Relaxed point defects in ScGeO3 (P-31m)

Each is one defect in a periodic cell, named by the atoms that it adds and removes. Nearby atoms may have rearranged, and its site needn't be the most stable one. Unless it was free, the lattice is the bulk crystal's, which may come from another functional.

One interstitial Ge atom (Ge17O48Sc16, charge +4), loosely relaxed in r2SCAN:
81
Lattice="-5.2346 -9.0666 0 -10.4692 0 0 0 0 -11.7993" pbc="T T T"
Sc -5.22 -3.09 -11.757
Sc -13.058 -7.499 -11.749
Sc -10.551 -3.009 -11.749
O -8.812 -9.051 -10.74
O -11.309 -7.563 -10.663
O -6.096 -7.622 -10.737
O -8.689 -5.989 -10.735
O -3.479 -5.996 -10.668
O -6.156 -4.564 -10.668
O -11.409 -4.532 -10.668
O -3.476 -3.065 -10.669
O -0.9 -1.465 -10.661
O -8.515 -2.872 -10.227
O -6.365 -1.388 -10.219
O -8.722 -0.267 -10.224
Ge -2.632 -4.53 -10.051
Ge -10.431 -8.967 -10.024
Ge -7.809 -4.625 -10.022
Ge -0.125 0 -10.026
Ge -7.863 -1.506 -8.856
Ge -5.298 -8.965 -7.697
Ge -7.928 -4.627 -7.703
Ge -2.63 -4.532 -7.666
Ge -5.133 -0.006 -7.696
O -7.222 -2.873 -7.503
O -9.365 -1.385 -7.504
O -7.005 -0.271 -7.501
O -4.42 -7.562 -7.056
O -9.579 -4.566 -7.053
O -4.362 -1.468 -7.051
O -6.916 -9.054 -6.981
O -9.632 -7.627 -6.984
O -12.256 -5.998 -7.049
O -7.044 -5.986 -6.986
O -4.321 -4.531 -7.046
O -1.786 -3.066 -7.049
Sc -13.146 -7.496 -5.96
Sc -10.513 -3.092 -5.958
Sc -5.172 -3.011 -5.956
Sc -10.499 -6.079 -5.899
Sc -5.269 -6.013 -5.899
Sc -2.593 -1.507 -5.893
Sc -7.862 -7.555 -5.817
Sc -7.865 -1.512 -5.781
O -11.378 -7.729 -4.922
O -6.262 -4.427 -4.924
O -8.706 -3.076 -4.865
O -6.091 -1.456 -4.862
O -11.195 -1.445 -4.917
O -8.804 -0.002 -4.868
O -3.465 -5.999 -4.8
O -11.414 -4.525 -4.803
O -3.48 -3.079 -4.799
O -6.069 -7.578 -4.744
O -8.743 -5.991 -4.744
O -3.55 -0.029 -4.744
Ge -5.231 -9.05 -4.171
Ge -7.89 -4.526 -4.172
Ge -2.629 -4.536 -4.163
Ge -5.245 -0.023 -4.171
Ge -7.844 -4.521 -1.753
Ge -2.627 -4.532 -1.751
Ge -10.501 -9.049 -1.749
Ge -0.014 -0.021 -1.747
O -9.661 -7.576 -1.177
O -6.99 -5.985 -1.179
O -1.709 -0.029 -1.175
O -12.162 -9.064 -1.054
O -12.269 -6 -1.112
O -4.314 -4.519 -1.115
O -12.244 -3.079 -1.114
O -7.023 -3.074 -1.062
O -9.641 -1.453 -1.054
O -14.822 -7.723 -0.999
O -9.468 -4.425 -0.993
O -4.537 -1.441 -0.997
Sc -7.865 -7.553 -0.108
Sc -7.864 -1.511 -0.142
Sc -5.234 -6.073 -0.027
Sc -10.464 -6.012 -0.025
Sc -2.663 -1.508 -0.027

One interstitial Ge atom (Ge17O48Sc16, charge -2), loosely relaxed in r2SCAN:
81
Lattice="-5.2346 -9.0666 0 -10.4692 0 0 0 0 -11.7993" pbc="T T T"
Sc -5.145 -3.146 -11.765
Sc -7.749 -7.647 -11.697
Sc -10.296 -6.061 -11.705
Sc -5.068 -6.15 -11.72
O -13.397 -9.047 -10.963
O -11.169 -7.643 -10.756
O -5.986 -1.513 -10.828
O -5.928 -7.731 -10.684
O -13.695 -6.072 -10.721
O -3.344 -3.12 -10.728
O -8.796 -2.426 -10.729
O -0.984 -1.543 -10.693
O -3.504 -0.129 -10.677
O -5.755 -4.675 -10.559
O -11.279 -4.527 -10.634
O -8.642 -6.307 -10.533
Ge -7.713 -4.584 -10.311
Ge -12.986 -4.565 -10.07
Ge -5.199 -0.068 -10.107
Ge -10.548 -0.186 -9.916
Ge -8.306 -1.131 -9.46
Ge -10.554 -9.058 -7.658
Ge -7.935 -4.548 -7.729
Ge -5.548 -8.989 -7.557
Ge -2.735 -4.496 -7.65
O -12.218 -9.013 -6.962
O -9.748 -7.582 -7.011
O -12.382 -5.973 -7.025
O -9.638 -4.497 -6.98
O -4.413 -4.506 -7.006
O -1.905 -3.039 -6.997
O -4.522 -1.457 -6.985
O -4.55 -7.585 -6.946
O -7.132 -5.991 -6.902
O -7.141 -3.082 -6.907
O -9.831 -1.38 -6.926
O -7.175 -9.042 -6.818
Sc -13.216 -7.534 -5.889
Sc -10.592 -6.001 -5.928
Sc -5.365 -6.02 -5.855
Sc -10.577 -3.003 -5.88
Sc -5.382 -3.007 -5.861
Sc -7.981 -1.491 -5.896
Sc -8.003 -7.504 -5.796
Sc -2.765 -1.512 -5.799
O -8.91 -9.051 -4.759
O -14.119 -9.041 -4.751
O -11.524 -4.512 -4.8
O -11.436 -7.553 -4.746
O -6.202 -7.569 -4.702
O -8.871 -5.953 -4.685
O -3.571 -5.986 -4.742
O -6.275 -4.513 -4.697
O -3.606 -3.081 -4.706
O -8.814 -3.036 -4.683
O -0.975 -1.463 -4.691
O -6.214 -1.429 -4.735
Ge -10.595 -9.023 -4.162
Ge -5.346 -9.048 -4.149
Ge -7.972 -4.514 -4.097
Ge -2.722 -4.532 -4.135
Ge -15.688 -9.041 -1.788
Ge -10.273 -9.041 -1.832
Ge -12.98 -4.55 -1.767
Ge -7.753 -4.64 -1.696
O -12.018 -8.999 -1.436
O -9.602 -1.474 -1.316
O -14.744 -7.639 -1.21
O -9.464 -7.603 -1.154
O -12.001 -5.939 -1.229
O -6.844 -3.179 -1.196
O -12.152 -3.071 -1.206
O -4.342 -1.511 -1.234
O -1.654 -0.039 -1.169
O -4.179 -4.623 -1.124
O -6.896 -6.063 -1.036
O -9.393 -4.516 -0.98
Sc -7.723 -1.461 -0.462
Sc -12.885 -7.535 -0.22
Sc -2.605 -1.564 -0.113
Sc -10.405 -2.964 0

One interstitial Ge atom (Ge17O48Sc16, charge -4), loosely relaxed in r2SCAN:
81
Lattice="-5.2346 -9.0666 0 -10.4692 0 0 0 0 -11.7993" pbc="T T T"
Sc -5.354 -6.154 -11.752
Sc -10.56 -5.891 -11.794
Sc -7.712 -1.533 -11.772
Sc -2.631 -1.506 -11.789
O -13.174 -9.023 -10.65
O -11.858 -6.848 -10.689
O -8.791 -5.938 -10.696
O -6.199 -4.583 -10.692
O -11.212 -4.307 -10.667
O -8.652 -3.043 -10.689
O -3.501 -2.911 -10.671
O -6.003 -1.757 -10.651
O -0.985 -1.572 -10.668
O -3.428 -0.05 -10.677
O -6.449 -7.476 -10.621
O -14.375 -6.832 -10.623
Ge -5.305 -8.989 -10.373
Ge -13.067 -4.535 -10.338
Ge -5.271 -0.04 -10.311
Ge -7.877 -4.533 -10.077
Ge -13.09 -7.571 -9.444
Ge -13.037 -4.498 -7.732
Ge -7.833 -4.54 -7.651
Ge -5.176 -0.063 -7.724
Ge -0.013 -0.013 -7.745
O -9.614 -7.624 -6.96
O -6.986 -5.993 -7.016
O -4.262 -4.553 -6.953
O -9.511 -4.547 -7.006
O -6.991 -3.085 -7.013
O -9.601 -1.457 -6.958
O -4.415 -7.641 -6.895
O -12.218 -5.951 -6.896
O -12.201 -3.06 -6.915
O -4.35 -1.503 -6.903
O -6.845 -0.041 -6.888
O -1.678 -0.011 -6.928
Sc -13.064 -7.567 -5.902
Sc -7.839 -7.573 -5.901
Sc -10.453 -6.066 -5.871
Sc -5.199 -6.058 -5.872
Sc -10.442 -3.018 -5.884
Sc -5.199 -3.046 -5.884
Sc -7.834 -1.508 -5.868
Sc -2.587 -1.522 -5.859
O -8.671 -6.005 -4.753
O -8.664 -3.084 -4.752
O -8.744 -9.06 -4.723
O -11.297 -7.604 -4.715
O -6.081 -7.598 -4.707
O -13.912 -6.02 -4.712
O -6.148 -4.551 -4.747
O -11.352 -4.534 -4.701
O -3.455 -3.074 -4.725
O -11.282 -1.492 -4.715
O -6.058 -1.504 -4.697
O -8.75 -0.008 -4.707
Ge -13.063 -4.537 -4.155
Ge -5.209 -0.016 -4.157
Ge -7.832 -4.547 -4.133
Ge -10.457 -0.007 -4.145
Ge -7.866 -4.526 -1.76
Ge -2.632 -4.49 -1.793
Ge -5.223 -0.023 -1.788
Ge -0.049 0 -1.772
O -12.202 -5.965 -1.357
O -4.483 -7.534 -1.342
O -6.944 -0.069 -1.331
O -6.965 -9.03 -1.177
O -7.095 -6.025 -1.187
O -9.557 -4.447 -1.209
O -12.23 -3.052 -1.196
O -6.955 -3.103 -1.201
O -4.415 -1.494 -1.19
O -9.789 -7.58 -1.101
O -4.275 -4.654 -1.102
O -9.553 -1.349 -1.095
Sc -13.118 -7.553 -0.403
Sc -7.994 -7.557 -0.021
Sc -5.174 -3.101 -0.021
Sc -10.45 -2.909 -0.017

One interstitial Ge atom (Ge17O48Sc16, charge +3, atomic moments summing to 0.9 μB), loosely relaxed in r2SCAN:
81
Lattice="-5.2346 -9.0666 0 -10.4692 0 0 0 0 -11.7993" pbc="T T T"
Sc -5.288 -6.057 -11.79
Sc -10.451 -5.994 -11.789
Sc -7.816 -1.554 -11.789
O -6.093 -7.603 -10.683
O -8.714 -5.994 -10.672
O -6.16 -4.553 -10.674
O -11.389 -4.523 -10.685
O -8.681 -3.06 -10.673
O -3.453 -3.074 -10.688
O -6.073 -1.481 -10.682
O -0.845 -1.456 -10.687
O -3.554 -0.006 -10.689
O -13.97 -8.838 -10.487
O -11.535 -7.682 -10.488
O -13.754 -6.152 -10.486
Ge -5.336 -9.065 -10.009
Ge -7.852 -4.536 -10.045
Ge -13.034 -4.448 -10.01
Ge -5.187 -0.093 -10.01
Ge -13.086 -7.556 -9.305
Ge -7.852 -4.535 -7.654
Ge -2.623 -4.487 -7.625
Ge -5.19 -0.021 -7.623
Ge -0.038 -0.031 -7.623
O -12.186 -9.007 -7.183
O -14.791 -7.612 -7.186
O -12.285 -6.057 -7.19
O -9.618 -7.607 -7.049
O -7.008 -5.999 -7.048
O -9.541 -4.537 -7.045
O -4.307 -4.529 -7.046
O -7.008 -3.071 -7.048
O -1.768 -3.054 -7.022
O -9.631 -1.472 -7.048
O -4.379 -1.479 -7.02
O -1.705 -0.007 -7.018
Sc -7.846 -7.548 -5.903
Sc -10.455 -6.045 -5.948
Sc -5.244 -6.035 -5.948
Sc -10.464 -3.036 -5.903
Sc -5.247 -3.025 -5.902
Sc -7.858 -1.527 -5.948
Sc -2.618 -1.513 -5.868
Sc -13.087 -7.559 -5.826
O -11.446 -4.574 -4.853
O -8.769 -9.052 -4.775
O -11.31 -7.61 -4.803
O -6.025 -7.625 -4.848
O -8.711 -5.99 -4.794
O -3.462 -5.995 -4.802
O -6.168 -4.552 -4.797
O -8.681 -3.066 -4.795
O -3.483 -3.07 -4.773
O -11.306 -1.487 -4.771
O -6.09 -1.41 -4.845
O -8.787 -0.004 -4.804
Ge -10.454 -9.059 -4.185
Ge -7.854 -4.536 -4.179
Ge -2.638 -4.527 -4.185
Ge -10.47 -0.023 -4.185
Ge -7.851 -4.534 -1.764
Ge -2.594 -4.48 -1.782
Ge -5.198 -0.047 -1.782
Ge -0.056 -0.011 -1.782
O -4.444 -7.592 -1.19
O -12.201 -5.959 -1.192
O -6.907 -0.056 -1.189
O -6.959 -9.051 -1.142
O -7.011 -5.992 -1.111
O -9.534 -4.535 -1.11
O -7.01 -3.076 -1.112
O -12.208 -3.047 -1.145
O -4.388 -1.506 -1.143
O -9.737 -7.645 -1.008
O -4.211 -4.614 -1.004
O -9.604 -1.347 -1.006
Sc -13.085 -7.557 -0.444
Sc -7.885 -7.552 -0.006
Sc -5.223 -3.057 -0.005
Sc -10.447 -2.999 -0.005
Sc -2.618 -1.512 -0.041

One interstitial Ge atom (Ge17O48Sc16, charge -1, atomic moments summing to 0.8 μB), loosely relaxed in r2SCAN:
81
Lattice="-5.2346 -9.0666 0 -10.4692 0 0 0 0 -11.7993" pbc="T T T"
Sc -7.753 -7.622 -11.704
Sc -5.113 -6.141 -11.72
Sc -10.328 -6.049 -11.749
O -8.136 -0.063 -10.948
O -8.65 -2.667 -10.755
O -5.973 -1.511 -10.843
O -5.94 -7.748 -10.668
O -11.163 -7.621 -10.738
O -13.765 -6.055 -10.692
O -11.3 -4.528 -10.656
O -3.4 -3.135 -10.727
O -0.991 -1.596 -10.666
O -3.503 -0.079 -10.667
O -8.604 -6.128 -10.595
O -5.998 -4.605 -10.647
Ge -13.001 -4.555 -10.063
Ge -7.781 -4.515 -10.146
Ge -5.205 -0.064 -10.102
Ge -10.548 -0.226 -9.914
Ge -8.308 -1.222 -9.466
Ge -10.55 -9.061 -7.655
Ge -7.92 -4.535 -7.65
Ge -5.515 -8.994 -7.554
Ge -2.72 -4.492 -7.643
O -12.222 -9.023 -6.976
O -9.738 -7.584 -7.022
O -4.535 -7.583 -6.95
O -12.368 -5.971 -7.024
O -9.627 -4.49 -7.005
O -4.402 -4.503 -7.01
O -1.886 -3.039 -6.989
O -4.508 -1.454 -6.981
O -7.109 -5.998 -6.939
O -7.122 -3.068 -6.926
O -9.808 -1.38 -6.916
O -7.147 -9.044 -6.833
Sc -13.203 -7.533 -5.891
Sc -10.585 -6.009 -5.932
Sc -5.342 -6.019 -5.853
Sc -10.57 -2.993 -5.867
Sc -5.354 -3.003 -5.857
Sc -7.971 -1.481 -5.872
Sc -7.989 -7.515 -5.812
Sc -2.746 -1.508 -5.804
O -8.891 -9.047 -4.761
O -11.42 -7.556 -4.757
O -11.506 -4.515 -4.791
O -14.108 -9.034 -4.735
O -6.192 -7.564 -4.703
O -8.854 -5.954 -4.724
O -3.558 -5.984 -4.743
O -6.27 -4.512 -4.725
O -3.588 -3.079 -4.707
O -8.8 -3.039 -4.696
O -0.959 -1.457 -4.681
O -6.198 -1.429 -4.729
Ge -10.576 -9.021 -4.167
Ge -5.337 -9.039 -4.138
Ge -7.963 -4.52 -4.125
Ge -2.706 -4.531 -4.134
Ge -10.279 -9.024 -1.836
Ge -5.234 -9.03 -1.766
Ge -13.003 -4.559 -1.763
Ge -7.756 -4.661 -1.743
O -12.023 -8.974 -1.421
O -6.854 -3.189 -1.255
O -9.614 -1.456 -1.253
O -14.765 -7.636 -1.155
O -12.043 -5.953 -1.197
O -12.175 -3.08 -1.185
O -4.348 -1.494 -1.229
O -9.47 -7.591 -1.146
O -6.9 -6.081 -1.086
O -4.203 -4.635 -1.117
O -1.666 -0.035 -1.133
O -9.384 -4.512 -1
Sc -7.694 -1.469 -0.513
Sc -12.912 -7.546 -0.151
Sc -2.62 -1.559 -0.072
Sc -5.16 -3.119 -0.033
Sc -10.424 -2.979 -0.031

One interstitial Ge atom (Ge17O48Sc16, charge -3, atomic moments summing to 0.8 μB), loosely relaxed in r2SCAN:
81
Lattice="-5.2346 -9.0666 0 -10.4692 0 0 0 0 -11.7993" pbc="T T T"
Sc -5.326 -6.197 -11.784
Sc -10.479 -2.922 -11.754
Sc -7.739 -1.562 -11.758
Sc -2.681 -1.497 -11.752
O -8.919 -9.042 -10.763
O -6.406 -7.558 -10.662
O -11.537 -7.21 -10.744
O -14.258 -6.878 -10.733
O -8.754 -5.955 -10.724
O -6.172 -4.617 -10.697
O -8.65 -3.065 -10.669
O -3.496 -2.958 -10.653
O -5.971 -1.725 -10.697
O -11.204 -4.392 -10.646
O -1.047 -1.566 -10.615
O -7.841 -0.002 -10.55
Ge -5.268 -9.049 -10.342
Ge -13.054 -4.55 -10.259
Ge -5.411 -0.062 -10.164
Ge -7.854 -4.557 -10.075
Ge -13.033 -7.526 -9.463
Ge -5.28 -9.045 -7.738
Ge -2.573 -4.444 -7.706
Ge -5.169 -0.01 -7.651
Ge -7.846 -4.527 -7.648
O -9.617 -7.573 -6.967
O -6.998 -5.974 -7.005
O -9.523 -4.52 -7.003
O -4.274 -4.523 -6.959
O -7.004 -3.061 -7.034
O -9.626 -1.424 -6.975
O -12.098 -9.063 -6.945
O -6.935 -9.042 -6.919
O -4.414 -7.608 -6.927
O -12.235 -5.908 -6.889
O -1.742 -3.016 -6.893
O -4.355 -1.481 -6.94
Sc -13.079 -7.528 -5.896
Sc -7.843 -7.538 -5.871
Sc -10.471 -6.023 -5.856
Sc -5.208 -6.03 -5.877
Sc -10.452 -2.985 -5.879
Sc -5.218 -3.025 -5.895
Sc -7.852 -1.482 -5.907
Sc -2.598 -1.489 -5.841
O -6.158 -4.521 -4.755
O -8.666 -3.046 -4.761
O -13.991 -9.05 -4.724
O -8.768 -9.031 -4.733
O -11.314 -7.582 -4.724
O -6.076 -7.575 -4.705
O -13.924 -5.991 -4.706
O -8.687 -5.97 -4.74
O -11.363 -4.499 -4.686
O -3.477 -3.047 -4.715
O -11.296 -1.467 -4.717
O -6.08 -1.47 -4.747
Ge -15.694 -9.056 -4.155
Ge -10.468 -9.065 -4.174
Ge -2.608 -4.508 -4.152
Ge -7.84 -4.51 -4.139
Ge -7.864 -4.526 -1.766
Ge -2.627 -4.485 -1.775
Ge -5.187 -0.069 -1.81
Ge -0.062 -0.043 -1.783
O -4.463 -7.589 -1.365
O -12.223 -5.966 -1.283
O -6.896 -0.136 -1.304
O -9.761 -7.597 -1.175
O -7.082 -6.029 -1.199
O -9.553 -4.428 -1.201
O -6.956 -3.114 -1.176
O -4.387 -1.552 -1.235
O -1.734 -0.001 -1.16
O -4.264 -4.68 -1.082
O -1.779 -3.054 -1.134
O -9.571 -1.379 -1.069
Sc -13.085 -7.622 -0.447
Sc -7.985 -7.556 -0.053
Sc -10.509 -5.905 -0.056
Sc -5.175 -3.136 -0.041

One interstitial O atom (Ge16O49Sc16, charge +2), loosely relaxed in r2SCAN:
81
Lattice="-5.2346 -9.0666 0 -10.4692 0 0 0 0 -11.7993" pbc="T T T"
Sc -5.201 -6.052 -11.767
Sc -10.442 -3.015 -11.792
Sc -7.782 -1.515 -11.72
O -11.172 -7.576 -10.763
O -6.15 -7.595 -10.653
O -13.888 -5.954 -10.709
O -8.655 -6.02 -10.728
O -11.376 -4.534 -10.712
O -6.134 -4.549 -10.673
O -8.657 -3.136 -10.696
O -3.438 -3.074 -10.739
O -5.964 -1.484 -10.704
O -3.507 0 -10.75
O -1.008 -1.539 -10.642
O -9.152 -0.51 -10.363
O -13.253 -8.772 -10.222
Ge -10.41 -9.054 -10.095
Ge -7.823 -4.582 -10.068
Ge -13.052 -4.499 -10.079
Ge -0.414 -0.046 -9.923
Ge -10.465 -9.051 -7.66
Ge -2.624 -4.504 -7.654
Ge -7.875 -4.545 -7.647
Ge -5.313 -9.064 -7.54
O -4.428 -7.599 -7.071
O -7.036 -3.073 -7.056
O -12.147 -9.061 -7.037
O -6.989 -9.055 -6.956
O -9.64 -7.598 -7.009
O -12.263 -5.975 -7.048
O -7.045 -6.003 -7.013
O -9.551 -4.517 -7.013
O -4.309 -4.53 -7.039
O -1.8 -3.048 -7.008
O -9.672 -1.457 -7.041
O -4.404 -1.441 -7.018
Sc -13.102 -7.55 -5.944
Sc -10.494 -6.025 -5.916
Sc -5.26 -6.031 -5.912
Sc -10.497 -3.016 -5.875
Sc -5.259 -3.022 -5.94
Sc -7.872 -1.503 -5.94
Sc -7.891 -7.533 -5.835
Sc -2.656 -1.511 -5.842
O -14.034 -9.054 -4.818
O -11.352 -7.59 -4.783
O -6.079 -7.6 -4.765
O -3.486 -6.006 -4.793
O -11.439 -4.525 -4.789
O -6.194 -4.524 -4.809
O -3.506 -3.079 -4.765
O -8.709 -3.045 -4.776
O -6.114 -1.466 -4.791
O -8.83 -9.056 -4.739
O -8.731 -5.963 -4.747
O -0.856 -1.442 -4.746
Ge -10.533 -9.062 -4.192
Ge -5.227 -9.054 -4.154
Ge -7.866 -4.502 -4.165
Ge -2.654 -4.544 -4.182
Ge -13.066 -4.525 -1.778
Ge -7.811 -4.5 -1.752
Ge -5.255 -0.004 -1.773
Ge -10.41 -0.011 -1.728
O -9.608 -7.607 -1.235
O -12.177 -5.969 -1.204
O -6.96 -5.966 -1.156
O -4.277 -4.566 -1.15
O -9.5 -4.499 -1.157
O -12.198 -3.075 -1.187
O -4.407 -1.477 -1.22
O -6.995 -3.042 -1.107
O -6.921 -0.009 -1.125
O -1.634 -0.009 -1.15
O -14.812 -7.678 -0.983
O -9.576 -1.438 -1.047
Sc -7.855 -7.555 -0.11
Sc -12.984 -7.467 -0.056
Sc -10.412 -6.007 -0.06
Sc -2.645 -1.528 -0.129
Sc -5.208 -3.055 -0.03

One interstitial O atom (Ge16O49Sc16, charge -2), relaxed in r2SCAN:
81
Lattice="-5.2346 -9.0666 0 -10.4692 0 0 0 0 -11.7993" pbc="T T T"
O -6.171 -4.547 -10.753
O -3.481 -2.95 -10.753
O -0.936 -1.545 -10.753
O -3.431 -0.04 -10.759
O -6.073 -7.625 -10.705
O -8.698 -5.995 -10.747
O -11.414 -4.53 -10.7
O -8.685 -3.081 -10.741
O -6.057 -1.462 -10.697
O -11.092 -7.663 -10.616
O -3.537 -5.76 -10.647
O -8.933 -0.184 -10.595
Sc -13.098 -7.546 -10.371
Ge -7.85 -4.543 -10.119
Ge -2.614 -4.344 -10.069
Ge -5.068 -0.104 -10.067
Ge -0.17 -0.095 -10.063
O -13.124 -7.472 -8.547
Ge -7.851 -4.541 -7.675
Ge -2.612 -4.397 -7.659
Ge -5.105 -0.071 -7.657
Ge -0.136 -0.076 -7.655
O -9.606 -7.611 -7.055
O -4.305 -4.527 -7.059
O -9.644 -1.479 -7.067
O -4.666 -7.663 -6.97
O -7.03 -5.994 -7.012
O -12.133 -5.733 -6.97
O -9.519 -4.523 -7.013
O -7.001 -3.097 -7.028
O -1.765 -2.963 -6.996
O -4.309 -1.529 -6.992
O -6.763 -0.199 -7.023
O -1.798 -0.046 -6.99
Sc -13.088 -7.545 -6.554
Sc -7.855 -7.551 -5.885
Sc -10.481 -6.052 -5.854
Sc -5.226 -6.061 -5.858
Sc -10.46 -3.026 -5.898
Sc -5.24 -3.039 -5.903
Sc -7.847 -1.494 -5.883
Sc -2.619 -1.515 -5.743
O -13.99 -9.011 -4.931
O -11.38 -7.624 -4.931
O -13.884 -6.053 -4.929
O -8.839 -9.043 -4.755
O -6.164 -4.544 -4.757
O -8.684 -3.061 -4.763
O -3.459 -3.138 -4.761
O -11.261 -1.428 -4.761
O -6.124 -7.584 -4.705
O -8.703 -5.991 -4.748
O -11.351 -4.503 -4.708
O -6.078 -1.512 -4.737
Ge -15.615 -9.014 -4.2
Ge -10.564 -9.03 -4.199
Ge -13.077 -4.637 -4.202
Ge -7.853 -4.528 -4.148
Ge -15.646 -9.036 -1.801
Ge -10.529 -9.048 -1.802
Ge -13.077 -4.598 -1.804
Ge -7.853 -4.531 -1.763
O -6.899 -9.045 -1.237
O -9.598 -7.626 -1.197
O -6.974 -5.986 -1.19
O -9.546 -4.578 -1.177
O -4.309 -4.499 -1.209
O -12.228 -3.102 -1.236
O -7.038 -3.047 -1.178
O -9.651 -1.485 -1.187
O -4.418 -1.462 -1.239
O -14.859 -7.619 -1.134
O -12.237 -5.988 -1.147
O -6.916 -0.02 -1.143
Sc -2.615 -1.514 -0.238
Sc -7.835 -7.526 -0.064
Sc -10.565 -6.123 -0.12
Sc -5.128 -6.09 -0.135
Sc -10.446 -3.059 -0.056
Sc -5.268 -3.03 -0.062
Sc -7.864 -1.398 -0.109

One interstitial O atom (Ge16O49Sc16, charge +1, atomic moments summing to 0.9 μB), loosely relaxed in r2SCAN:
81
Lattice="-5.2346 -9.0666 0 -10.4692 0 0 0 0 -11.7993" pbc="T T T"
Sc -5.202 -6.058 -11.776
Sc -10.44 -3.002 -11.753
Sc -7.778 -1.506 -11.708
O -8.729 -9.058 -10.739
O -11.194 -7.581 -10.747
O -6.163 -7.581 -10.66
O -13.888 -5.978 -10.707
O -8.652 -6.02 -10.726
O -6.125 -4.553 -10.679
O -11.377 -4.539 -10.691
O -8.649 -3.126 -10.668
O -3.441 -3.083 -10.737
O -5.948 -1.49 -10.702
O -1.025 -1.53 -10.627
O -9.221 -0.513 -10.459
O -13.255 -8.823 -10.266
Ge -10.403 -9.055 -10.091
Ge -7.811 -4.584 -10.062
Ge -13.064 -4.513 -10.074
Ge -0.45 -0.026 -9.898
Ge -10.463 -9.05 -7.662
Ge -2.632 -4.507 -7.659
Ge -7.863 -4.552 -7.65
Ge -5.314 -9.049 -7.539
O -12.153 -9.055 -7.051
O -4.429 -7.588 -7.055
O -7.031 -3.074 -7.056
O -9.667 -1.447 -7.054
O -6.992 -9.051 -6.95
O -9.633 -7.596 -7.014
O -12.263 -5.974 -7.047
O -7.034 -6.006 -6.998
O -9.549 -4.521 -7.034
O -4.315 -4.534 -7.032
O -1.804 -3.047 -7.019
O -4.403 -1.445 -7.023
Sc -13.097 -7.544 -5.941
Sc -10.491 -6.026 -5.921
Sc -5.256 -6.027 -5.883
Sc -10.492 -3.018 -5.904
Sc -5.26 -3.018 -5.934
Sc -7.867 -1.502 -5.946
Sc -7.891 -7.532 -5.826
Sc -2.658 -1.512 -5.845
O -14.034 -9.055 -4.819
O -11.345 -7.589 -4.793
O -6.078 -7.605 -4.751
O -3.474 -6.002 -4.781
O -11.426 -4.52 -4.799
O -6.192 -4.516 -4.792
O -3.5 -3.08 -4.769
O -8.712 -3.043 -4.794
O -6.114 -1.461 -4.8
O -0.85 -1.447 -4.762
O -8.825 -9.059 -4.743
O -8.732 -5.958 -4.75
Ge -10.528 -9.061 -4.182
Ge -7.873 -4.494 -4.16
Ge -2.638 -4.537 -4.174
Ge -15.693 -9.063 -4.143
Ge -13.056 -4.515 -1.779
Ge -5.253 -0.005 -1.783
Ge -7.824 -4.489 -1.749
Ge -10.409 -0.03 -1.729
O -9.619 -7.603 -1.217
O -12.171 -5.964 -1.194
O -6.964 -5.962 -1.164
O -4.269 -4.572 -1.151
O -12.191 -3.071 -1.168
O -4.402 -1.477 -1.217
O -9.506 -4.49 -1.13
O -6.993 -3.038 -1.107
O -9.575 -1.464 -1.072
O -6.921 -0.011 -1.135
O -1.636 -0.014 -1.149
O -14.811 -7.686 -0.995
Sc -12.974 -7.466 -0.08
Sc -7.858 -7.549 -0.129
Sc -2.652 -1.534 -0.116
Sc -10.407 -6.003 -0.037
Sc -5.209 -3.054 -0.038

One interstitial O atom (Ge16O49Sc16, charge -1, atomic moments summing to 0.8 μB), loosely relaxed in r2SCAN:
81
Lattice="-5.2346 -9.0666 0 -10.4692 0 0 0 0 -11.7993" pbc="T T T"
Sc -13.12 -7.541 -11.104
O -3.491 -2.972 -10.776
O -0.966 -1.521 -10.783
O -3.49 -0.051 -10.791
O -6.136 -7.62 -10.682
O -8.701 -6.001 -10.714
O -3.6 -5.783 -10.65
O -11.434 -4.514 -10.685
O -6.21 -4.514 -10.733
O -8.743 -3.095 -10.711
O -6.083 -1.481 -10.669
O -11.147 -7.633 -10.577
O -8.952 -0.154 -10.637
Ge -7.88 -4.536 -10.079
Ge -2.649 -4.378 -10.069
Ge -5.118 -0.095 -10.063
Ge -0.184 -0.083 -10.076
O -13.075 -7.472 -8.876
Ge -2.585 -4.379 -7.659
Ge -5.052 -0.083 -7.655
Ge -0.115 -0.095 -7.666
Ge -7.828 -4.538 -7.647
O -4.549 -7.634 -7.153
O -12.109 -5.785 -7.07
O -9.623 -1.482 -7.059
O -6.754 -0.155 -7.092
O -9.569 -7.621 -7.044
O -7.007 -6.002 -7.01
O -9.495 -4.517 -6.989
O -4.27 -4.514 -7.047
O -6.961 -3.098 -7.014
O -1.742 -2.972 -6.952
O -4.272 -1.522 -6.946
O -1.744 -0.051 -6.937
Sc -13.05 -7.543 -6.614
Sc -7.834 -7.554 -5.859
Sc -10.459 -6.051 -5.865
Sc -5.188 -6.069 -5.909
Sc -10.429 -3.023 -5.86
Sc -5.205 -3.044 -5.863
Sc -7.814 -1.486 -5.906
Sc -2.588 -1.519 -5.671
O -13.958 -8.991 -4.963
O -13.847 -6.075 -4.963
O -11.37 -7.619 -4.945
O -6.046 -7.591 -4.762
O -6.13 -4.57 -4.757
O -8.639 -3.051 -4.763
O -8.832 -9.036 -4.696
O -8.682 -5.992 -4.745
O -11.345 -4.533 -4.717
O -3.427 -3.161 -4.703
O -6.063 -1.489 -4.745
O -11.215 -1.424 -4.703
Ge -15.558 -9 -4.18
Ge -10.571 -9.011 -4.174
Ge -13.057 -4.683 -4.177
Ge -7.821 -4.53 -4.156
Ge -15.605 -9.007 -1.753
Ge -13.117 -4.68 -1.75
Ge -7.881 -4.528 -1.768
Ge -10.615 -9 -1.747
O -6.875 -9.033 -1.234
O -9.655 -7.59 -1.172
O -7.023 -5.99 -1.178
O -9.573 -4.567 -1.169
O -4.36 -4.531 -1.211
O -12.276 -3.159 -1.229
O -7.063 -3.048 -1.164
O -9.643 -1.487 -1.186
O -4.491 -1.425 -1.225
O -12.213 -8.988 -0.964
O -14.806 -7.615 -0.984
O -12.329 -6.071 -0.962
Sc -2.648 -1.518 -0.26
Sc -7.872 -7.552 -0.065
Sc -5.245 -6.05 -0.06
Sc -10.498 -3.041 -0.063
Sc -5.275 -3.023 -0.061
Sc -10.515 -6.07 -0.026
Sc -7.892 -1.482 -0.027
